Relaxed surfaces of La3Pd3Bi4 (I-43d)

Miller indices refer to the conventional cell with roughly a = 10.2 Å. A slab's termination, or an adsorbate's site, needn't be the most stable one. Unless it was free, the lattice is the bulk crystal's, which may come from another functional.

A (110) slab (16 Bi, 12 La and 12 Pd atoms), relaxed in r2SCAN+rVV10:
40
Lattice="8.802 0 0 -2.934 8.2986 0 0 0 30.0136" pbc="T T F"
Bi 3.268 8.269 8.183
Pd 5.081 2.349 8.926
Bi 2.503 3.408 8.853
La 5.086 5.503 8.961
Pd 2.202 6.076 9.564
La -0.586 2.192 9.797
Bi -0.533 5.582 10.023
La 3.605 0.491 10.596
Pd -2.238 7.71 10.678
Bi 3.83 7.69 11.308
Bi 5.333 3.465 11.498
Pd -0.752 3.74 12.268
La 2.158 4.734 12.294
Bi 0.946 1.479 12.654
Pd 3.627 2.088 13.236
La -2.199 6.287 13.211
Bi 0.991 7.641 13.821
La 6.591 1.602 14.119
Pd 3.633 6.782 14.155
Bi -0.005 4.199 15.036
Bi 4.396 4.199 14.978
La 2.19 1.602 15.895
Pd -0.768 6.782 15.859
Bi 5.392 7.641 16.192
Pd 8.028 2.088 16.778
La 2.202 6.287 16.803
Bi 5.347 1.479 17.36
Pd 3.649 3.74 17.746
La 6.559 4.734 17.72
Bi 0.932 3.465 18.515
Bi -0.571 7.69 18.706
Pd 2.163 7.71 19.336
La 8.006 0.491 19.418
Bi 3.868 5.582 19.99
La 3.815 2.192 20.217
Pd 6.603 6.076 20.449
Pd 0.68 2.349 21.088
La 0.685 5.503 21.053
Bi 6.904 3.408 21.161
Bi -1.133 8.269 21.83

A (110) slab (16 Bi, 12 La and 12 Pd atoms), relaxed in r2SCAN+rVV10 with the first 15 atoms held:
40
Lattice="8.802 0 0 -2.934 8.2986 0 0 0 29.1153" pbc="T T F"
Pd -0.733 3.631 12.312
La 2.2 4.668 12.312
Bi 0.98 1.387 12.605
Pd 3.667 2.075 13.21
La -2.2 6.224 13.21
Bi 0.98 7.611 13.815
La 6.601 1.556 14.108
Pd 3.667 6.743 14.108
Bi -0.007 4.149 15.007
Bi 4.394 4.149 15.007
La 2.2 1.556 15.905
Pd -0.733 6.743 15.905
Bi 5.381 7.611 16.199
Pd -0.733 2.075 16.804
La 2.2 6.224 16.804
Bi -2.554 8.275 7.618
Bi 3.206 8.247 7.947
Pd 5.09 2.302 8.885
Bi 2.511 3.432 8.871
La 5.191 5.445 8.939
Pd 2.299 6.143 9.572
La -0.591 2.238 9.748
Bi -0.425 5.571 10.125
Pd -2.159 7.789 10.412
La 3.63 0.481 10.57
Bi 3.91 7.64 11.343
Bi 5.355 3.409 11.476
Bi 5.398 1.401 17.369
La 6.602 4.684 17.718
Pd 3.709 3.663 17.764
Bi 1.023 3.419 18.453
Bi -0.598 7.637 18.78
La 8.004 0.493 19.438
Pd 2.158 7.677 19.366
Bi 3.854 5.537 20.035
La 3.813 2.128 20.223
Pd 6.618 5.857 20.271
Pd 0.748 2.536 21.017
La 0.638 5.389 20.987
Bi 6.837 3.247 21.343

A (211) slab (24 Bi, 18 La and 18 Pd atoms), relaxed in r2SCAN+rVV10 with the first 20 atoms held:
60
Lattice="8.802 0 0 0 14.3736 0 0 0 27.22" pbc="T T F"
Bi 2.447 8.379 11.969
Bi 6.848 13.182 11.969
La 8.068 9.882 12.139
La 3.667 11.679 12.139
La 5.134 1.797 12.657
La 0.733 5.39 12.657
Pd 5.134 8.984 12.657
Pd 0.733 12.577 12.657
Pd 2.2 2.695 13.176
Pd 6.601 4.492 13.176
Bi 2.447 0 14.033
Bi 8.315 2.402 14.044
Bi 3.914 4.785 14.044
Bi 6.848 7.187 14.033
Pd 0.733 8.085 14.213
Pd 5.134 13.475 14.213
Bi 1.46 10.78 14.732
Bi 5.861 10.78 14.732
La 3.667 8.085 15.251
La 8.068 13.475 15.251
Bi 8.128 1.328 7.718
Bi 3.727 5.859 7.718
La 5.045 2.766 8.191
La 0.644 4.421 8.191
Pd 1.92 1.777 8.643
Pd 6.321 5.41 8.643
La 2.344 8.948 8.77
La 6.745 12.612 8.77
Pd 8.215 9.926 9.231
Pd 3.814 11.635 9.231
Bi 3.891 0.011 9.684
Bi 8.292 7.176 9.684
Bi 5.474 9.525 9.817
Bi 1.073 12.035 9.817
Pd 6.549 0.917 10.065
Pd 2.148 6.27 10.065
Bi 2.941 3.608 10.595
Bi 7.342 3.579 10.595
La 0.717 0.89 11.106
La 5.118 6.296 11.106
Bi 5.409 1.22 16.02
Bi 1.008 5.967 16.02
La 2.162 2.686 16.262
La 6.563 4.501 16.262
La 8.021 8.963 16.748
La 3.62 12.597 16.748
Pd 8.117 1.81 16.88
Pd 3.716 5.377 16.88
Pd 5.071 9.925 17.352
Pd 0.67 11.636 17.352
Pd 3.542 0.94 18.112
Pd 7.943 6.247 18.112
Bi 2.463 9.656 18.228
Bi 6.864 11.905 18.228
Bi 5.314 7.207 18.414
Bi 0.913 14.354 18.414
La 6.515 0.992 19.089
Bi 4.225 3.621 19.067
Bi 8.626 3.566 19.067
La 2.114 6.195 19.089

A (321) slab (32 Bi, 24 La and 24 Pd atoms), relaxed in r2SCAN+rVV10 with the first 29 atoms held:
80
Lattice="8.802 0 0 -2.934 21.956 0 0 0 27.9745" pbc="T T F"
Bi 0.98 9.142 11.895
La 5.134 3.333 12.005
Pd -2.2 17.055 12.005
Bi 3.914 11.502 12.338
Pd 6.601 12.35 12.685
La 2.2 20.584 12.685
Bi 2.447 5.221 13.253
La 0.733 2.156 13.364
Pd -0.733 21.368 13.364
Pd 6.601 1.176 13.703
La -0.733 6.665 13.703
La 0.733 12.154 13.703
Bi -1.474 14.899 13.703
Bi 2.927 14.899 13.703
Pd 2.2 17.643 13.703
Bi -0.487 18.559 13.696
Pd 5.134 5.685 14.043
La 3.667 8.43 14.043
Bi 6.848 9.938 14.16
Bi 5.381 20.916 14.16
Bi 3.914 1.3 14.611
Pd 0.733 9.214 14.722
La 5.134 17.447 14.722
Bi 6.848 3.661 15.054
Pd 0.733 4.509 15.401
La 5.134 12.742 15.401
Bi 2.447 19.336 15.969
Pd 2.2 13.526 16.08
La 0.733 16.271 16.08
Bi 5.128 21.184 8.014
La 4.882 0.337 8.503
Bi 3.782 3.574 8.601
La 0.712 2.159 8.817
Pd -1.054 21.257 8.836
Pd 6.346 2.888 9.426
Bi 0.842 19.295 9.502
Pd 3.448 20.104 9.95
La 2.312 6.381 10.223
Bi -0.633 13.319 10.516
Bi -0.52 4.459 10.819
Bi 7.326 0.716 10.888
Pd -0.657 7.22 10.859
La 6.712 10.006 10.912
Bi 2.917 0.754 11.038
Pd 2.178 3.507 10.985
La -2.309 19.963 11.074
Pd 3.744 8.956 11.225
La 5.046 14.48 11.218
Bi 3.891 17.651 11.3
Bi 5.422 6.782 11.362
La 0.703 16.377 11.408
Pd 1.987 13.445 11.468
Pd 4.986 9.707 16.304
La 3.707 4.28 16.429
Bi 1.425 7.008 16.387
La -0.776 20.757 16.39
Pd 6.518 15.307 16.495
Bi 5.919 7.047 16.566
Bi 2.407 10.751 16.616
La 6.6 0.565 16.707
Bi 1.063 2.065 16.758
Pd 5.165 19.761 16.8
Bi -0.476 13.216 16.894
La -0.758 9.674 17.241
Bi 3.908 15.346 17.363
Pd 3.735 1.307 17.499
Pd 0.584 18.686 17.942
Bi -2.024 17.728 18.037
La 8.022 4.75 18.078
La 3.449 8.148 18.636
Pd 8.01 1.847 18.876
Pd 4.959 5.565 18.887
La 3.606 18.531 18.899
Pd 0.517 7.148 19.017
Bi 5.755 21.003 19.313
Bi 1.384 21.149 19.307
Bi 5.38 2.706 19.39
Bi 6.696 7.637 19.652
La 2.154 1.665 19.84
Bi 2.369 5.157 19.77

A (100) slab (24 Bi, 18 La and 18 Pd atoms), relaxed in r2SCAN+rVV10 with the first 26 atoms held:
60
Lattice="10.1637 0 0 0 10.1637 0 0 0 30.4577" pbc="T T F"
Bi 0.843 0.843 12.474
Bi 9.321 4.239 12.474
Pd 5.082 2.541 12.902
La 0 7.623 12.902
Bi 3.384 6.78 13.33
Bi 6.78 8.465 13.33
La 3.811 0 14.172
Pd 8.893 0 14.172
Pd 1.27 5.082 14.172
La 6.352 5.082 14.172
Bi 6.78 1.698 15.015
Bi 3.384 3.384 15.015
La 0 2.541 15.443
Pd 5.082 7.623 15.443
Bi 9.321 5.925 15.871
Bi 0.843 9.321 15.871
Pd 2.541 1.27 16.713
Pd 7.623 3.811 16.713
La 2.541 6.352 16.713
La 7.623 8.893 16.713
Bi 5.925 5.925 17.556
Bi 4.239 9.321 17.556
La 5.082 2.541 17.984
Pd 0 7.623 17.984
Bi 8.465 1.698 18.411
Bi 1.698 3.384 18.411
Pd 0 7.623 7.929
Bi 8.421 1.784 8.158
Bi 1.743 3.298 8.158
La 5.082 2.541 8.275
La 1.051 0.055 9.176
La 9.113 5.027 9.176
Pd 6.4 0.123 9.266
Pd 3.764 4.959 9.266
Bi 1.774 6.832 9.819
Bi 8.389 8.413 9.819
Pd 0 2.541 10.321
La 5.082 7.623 10.542
Bi 4.171 0.752 10.8
Bi 5.993 4.33 10.8
Pd 7.703 6.386 11.604
Pd 2.461 8.86 11.604
La 7.635 1.293 11.654
La 2.529 3.788 11.654
La 8.85 5.103 19.151
La 1.314 10.142 19.151
Pd 6.35 0.06 19.309
Pd 3.813 5.022 19.309
Bi 1.71 6.718 20.222
Bi 8.454 8.528 20.222
La 5.082 7.623 20.372
Pd 0 2.541 20.686
Bi 4.466 0.594 21.327
Bi 5.698 4.488 21.327
Pd 7.824 6.141 21.5
Pd 2.34 9.104 21.5
La 7.453 1.822 21.592
La 2.711 3.26 21.592
Bi 10.122 0.088 22.274
Bi 0.042 4.994 22.274
